Relaxed structures from a DFT study of CH3Cl adsorbed on Co(0001)

They can include metastable forms and reference structures, such as a clean host or a free molecule. Learned potentials proposed many of the starting structures, and made any amorphous part.

A slab (CClCo64H3, net moment 103.8 μB), relaxed in rev-vdW-DF2 with the first 32 atoms held:
69
Lattice="9.913 0 0 -4.9565 8.5849 0 0 0 22.5" pbc="T T F"
Co 0 1.431 6
Co 2.478 1.431 6
Co 4.957 1.431 6
Co 7.435 1.431 6
Co -1.239 3.577 6
Co 1.239 3.577 6
Co 3.717 3.577 6
Co 6.196 3.577 6
Co -2.478 5.723 6
Co 0 5.723 6
Co 2.478 5.723 6
Co 4.957 5.723 6
Co -3.717 7.87 6
Co -1.239 7.87 6
Co 1.239 7.87 6
Co 3.717 7.87 6
Co 1.239 0.715 8.001
Co 3.717 0.715 8.001
Co 6.196 0.715 8.001
Co 8.674 0.715 8.001
Co 0 2.862 8.001
Co 2.478 2.862 8.001
Co 4.957 2.862 8.001
Co 7.435 2.862 8.001
Co -1.239 5.008 8.001
Co 1.239 5.008 8.001
Co 3.717 5.008 8.001
Co 6.196 5.008 8.001
Co -2.478 7.154 8.001
Co 0 7.154 8.001
Co 2.478 7.154 8.001
Co 4.957 7.154 8.001
Co 0.008 1.423 10.039
Co 2.488 1.427 10.036
Co 4.967 1.424 10.039
Co 7.444 1.425 10.043
Co -1.231 3.569 10.035
Co 1.249 3.571 10.039
Co 3.727 3.571 10.039
Co 6.207 3.572 10.039
Co 0.012 5.716 10.031
Co 2.488 5.718 10.039
Co 4.965 5.717 10.036
Co 1.25 7.867 10.035
Co 3.728 7.866 10.039
Co -2.469 5.732 10.054
Co -3.696 7.857 10.057
Co -1.242 7.857 10.054
Co 1.236 0.728 11.97
Co 3.733 0.725 11.97
Co 6.203 0.711 11.984
Co 8.678 0.713 11.986
Co 0.006 2.859 11.984
Co 2.485 2.86 11.981
Co 4.963 2.857 11.983
Co 7.442 2.857 11.984
Co -1.22 4.988 11.961
Co 1.248 5.003 11.982
Co 3.721 5.003 11.981
Co 6.195 4.99 11.971
Co 0.027 7.148 11.961
Co 2.484 7.15 11.983
Co 4.942 7.15 11.969
Co -2.467 7.147 12.08
Cl -2.635 7.223 14.488
H -0.293 7.13 14.934
H -1.06 5.494 14.967
C -1.148 6.54 15.282
H -1.301 6.633 16.361

A slab (CClCo64H3, net moment 103.8 μB), relaxed in rev-vdW-DF2 with the first 32 atoms held:
69
Lattice="9.913 0 0 -4.9565 8.5849 0 0 0 22.5" pbc="T T F"
Co 0 1.431 6
Co 2.478 1.431 6
Co 4.957 1.431 6
Co 7.435 1.431 6
Co -1.239 3.577 6
Co 1.239 3.577 6
Co 3.717 3.577 6
Co 6.196 3.577 6
Co -2.478 5.723 6
Co 0 5.723 6
Co 2.478 5.723 6
Co 4.957 5.723 6
Co -3.717 7.87 6
Co -1.239 7.87 6
Co 1.239 7.87 6
Co 3.717 7.87 6
Co 1.239 0.715 8.001
Co 3.717 0.715 8.001
Co 6.196 0.715 8.001
Co 8.674 0.715 8.001
Co 0 2.862 8.001
Co 2.478 2.862 8.001
Co 4.957 2.862 8.001
Co 7.435 2.862 8.001
Co -1.239 5.008 8.001
Co 1.239 5.008 8.001
Co 3.717 5.008 8.001
Co 6.196 5.008 8.001
Co -2.478 7.154 8.001
Co 0 7.154 8.001
Co 2.478 7.154 8.001
Co 4.957 7.154 8.001
Co 0.008 1.424 10.037
Co 2.488 1.425 10.04
Co 4.966 1.425 10.04
Co 7.446 1.425 10.038
Co 1.251 3.569 10.034
Co 3.728 3.571 10.039
Co 6.205 3.571 10.036
Co 2.49 5.72 10.034
Co 4.967 5.72 10.037
Co -3.708 7.861 10.04
Co -1.23 7.866 10.035
Co 1.251 7.864 10.035
Co 3.728 7.864 10.042
Co -1.229 3.586 10.056
Co -2.456 5.711 10.058
Co -0.003 5.71 10.052
Co 1.246 0.712 11.983
Co 3.725 0.714 11.983
Co 6.202 0.709 11.983
Co 8.681 0.709 11.982
Co 0.018 2.843 11.969
Co 7.432 2.843 11.97
Co 2.488 2.857 11.984
Co 4.96 2.856 11.983
Co 1.265 5.003 11.961
Co 3.723 5.004 11.982
Co 6.181 5.002 11.968
Co -2.479 7.165 11.974
Co 0.016 7.165 11.962
Co 2.485 7.151 11.981
Co 4.961 7.15 11.985
Co -1.23 5.003 12.082
Cl -1.407 4.943 14.491
H 0.925 4.678 14.916
H 0.405 6.407 15.007
C 0.168 5.376 15.291
H 0.01 5.272 16.369

A slab (CClCo64H3, net moment 103.8 μB), relaxed in rev-vdW-DF2 with the first 32 atoms held:
69
Lattice="9.913 0 0 -4.9565 8.5849 0 0 0 22.5" pbc="T T F"
Co 0 1.431 6
Co 2.478 1.431 6
Co 4.957 1.431 6
Co 7.435 1.431 6
Co -1.239 3.577 6
Co 1.239 3.577 6
Co 3.717 3.577 6
Co 6.196 3.577 6
Co -2.478 5.723 6
Co 0 5.723 6
Co 2.478 5.723 6
Co 4.957 5.723 6
Co -3.717 7.87 6
Co -1.239 7.87 6
Co 1.239 7.87 6
Co 3.717 7.87 6
Co 1.239 0.715 8.001
Co 3.717 0.715 8.001
Co 6.196 0.715 8.001
Co 8.674 0.715 8.001
Co 0 2.862 8.001
Co 2.478 2.862 8.001
Co 4.957 2.862 8.001
Co 7.435 2.862 8.001
Co -1.239 5.008 8.001
Co 1.239 5.008 8.001
Co 3.717 5.008 8.001
Co 6.196 5.008 8.001
Co -2.478 7.154 8.001
Co 0 7.154 8.001
Co 2.478 7.154 8.001
Co 4.957 7.154 8.001
Co 0.011 1.426 10.042
Co 2.487 1.423 10.039
Co 4.965 1.428 10.035
Co 7.447 1.425 10.034
Co -1.228 3.571 10.037
Co 1.248 3.571 10.038
Co 3.728 3.572 10.04
Co 6.206 3.572 10.039
Co -2.469 5.717 10.037
Co 2.49 5.715 10.034
Co 4.967 5.718 10.04
Co -3.706 7.866 10.038
Co 3.729 7.866 10.034
Co 0.011 5.732 10.057
Co -1.217 7.857 10.058
Co 1.237 7.856 10.051
Co 1.244 0.712 11.984
Co 3.717 0.727 11.973
Co 6.212 0.727 11.961
Co 8.681 0.712 11.981
Co 0.007 2.856 11.982
Co 2.486 2.858 11.983
Co 4.965 2.86 11.983
Co 7.441 2.856 11.982
Co -1.243 4.988 11.968
Co 1.257 4.99 11.971
Co 3.727 5.004 11.984
Co 6.199 5.002 11.984
Co -2.491 7.149 11.969
Co 2.504 7.15 11.961
Co 4.962 7.151 11.983
Co 0.008 7.151 12.082
Cl -0.151 7.054 14.489
H 2.176 7.303 14.95
H 6.259 0.3 14.966
C 1.282 7.838 15.288
H 1.129 7.742 16.367

A slab (CClCo64H3, net moment 103.8 μB), relaxed in rev-vdW-DF2 with the first 32 atoms held:
69
Lattice="9.913 0 0 -4.9565 8.5849 0 0 0 22.5" pbc="T T F"
Co 0 1.431 6
Co 2.478 1.431 6
Co 4.957 1.431 6
Co 7.435 1.431 6
Co -1.239 3.577 6
Co 1.239 3.577 6
Co 3.717 3.577 6
Co 6.196 3.577 6
Co -2.478 5.723 6
Co 0 5.723 6
Co 2.478 5.723 6
Co 4.957 5.723 6
Co -3.717 7.87 6
Co -1.239 7.87 6
Co 1.239 7.87 6
Co 3.717 7.87 6
Co 1.239 0.715 8.001
Co 3.717 0.715 8.001
Co 6.196 0.715 8.001
Co 8.674 0.715 8.001
Co 0 2.862 8.001
Co 2.478 2.862 8.001
Co 4.957 2.862 8.001
Co 7.435 2.862 8.001
Co -1.239 5.008 8.001
Co 1.239 5.008 8.001
Co 3.717 5.008 8.001
Co 6.196 5.008 8.001
Co -2.478 7.154 8.001
Co 0 7.154 8.001
Co 2.478 7.154 8.001
Co 4.957 7.154 8.001
Co 2.49 1.424 10.035
Co 4.966 1.425 10.039
Co 7.443 1.425 10.032
Co 3.727 3.573 10.038
Co 6.206 3.575 10.037
Co -2.469 5.715 10.04
Co 0.009 5.719 10.036
Co 2.49 5.717 10.037
Co 4.967 5.718 10.043
Co -3.709 7.863 10.038
Co -1.229 7.864 10.04
Co 1.249 7.864 10.038
Co 3.73 7.862 10.035
Co 0.011 1.44 10.054
Co -1.216 3.565 10.056
Co 1.238 3.564 10.056
Co 1.255 0.696 11.97
Co 3.728 0.711 11.982
Co 6.202 0.711 11.981
Co 8.67 0.696 11.96
Co 2.505 2.858 11.97
Co 4.965 2.858 11.983
Co 7.422 2.856 11.963
Co -1.241 5.018 11.973
Co 1.257 5.022 11.967
Co 3.727 5.006 11.984
Co 6.202 5.004 11.985
Co 4.963 7.15 11.984
Co -2.471 7.151 11.984
Co 0.008 7.153 11.981
Co 2.486 7.151 11.983
Co 0.001 2.856 12.08
Cl 0.166 2.972 14.484
H 8.966 0.91 14.936
H 7.841 2.324 14.999
C -1.091 1.936 15.294
H -0.92 2.023 16.372

A slab (CClCo64H3, net moment 103.8 μB), relaxed in rev-vdW-DF2 with the first 32 atoms held:
69
Lattice="9.913 0 0 -4.9565 8.5849 0 0 0 22.5" pbc="T T F"
Co 0 1.431 6
Co 2.478 1.431 6
Co 4.957 1.431 6
Co 7.435 1.431 6
Co -1.239 3.577 6
Co 1.239 3.577 6
Co 3.717 3.577 6
Co 6.196 3.577 6
Co -2.478 5.723 6
Co 0 5.723 6
Co 2.478 5.723 6
Co 4.957 5.723 6
Co -3.717 7.87 6
Co -1.239 7.87 6
Co 1.239 7.87 6
Co 3.717 7.87 6
Co 1.239 0.715 8.001
Co 3.717 0.715 8.001
Co 6.196 0.715 8.001
Co 8.674 0.715 8.001
Co 0 2.862 8.001
Co 2.478 2.862 8.001
Co 4.957 2.862 8.001
Co 7.435 2.862 8.001
Co -1.239 5.008 8.001
Co 1.239 5.008 8.001
Co 3.717 5.008 8.001
Co 6.196 5.008 8.001
Co -2.478 7.154 8.001
Co 0 7.154 8.001
Co 2.478 7.154 8.001
Co 4.957 7.154 8.001
Co 4.968 1.428 10.034
Co 7.446 1.428 10.037
Co -1.23 3.569 10.04
Co 1.248 3.574 10.035
Co 3.729 3.571 10.035
Co 6.206 3.572 10.042
Co -2.47 5.717 10.037
Co 0.01 5.718 10.04
Co 2.488 5.718 10.04
Co 4.968 5.718 10.038
Co -1.227 7.862 10.034
Co 1.25 7.864 10.039
Co 3.726 7.863 10.036
Co 0.022 1.418 10.058
Co 2.476 1.417 10.052
Co -3.707 7.879 10.056
Co 3.744 0.711 11.961
Co 6.201 0.712 11.982
Co 8.66 0.71 11.968
Co 0 2.873 11.974
Co 2.494 2.873 11.962
Co 4.964 2.858 11.981
Co 7.44 2.858 11.985
Co -1.232 5.005 11.983
Co 1.247 5.006 11.983
Co 3.724 5.002 11.983
Co 6.203 5.002 11.982
Co -2.46 7.135 11.969
Co 0.009 7.15 11.984
Co 2.482 7.148 11.983
Co 4.954 7.136 11.97
Co 1.248 0.711 12.082
Cl 1.078 0.644 14.492
H 3.414 0.407 14.909
H 2.873 2.128 15.009
C 2.649 1.093 15.289
H 2.495 0.981 16.366
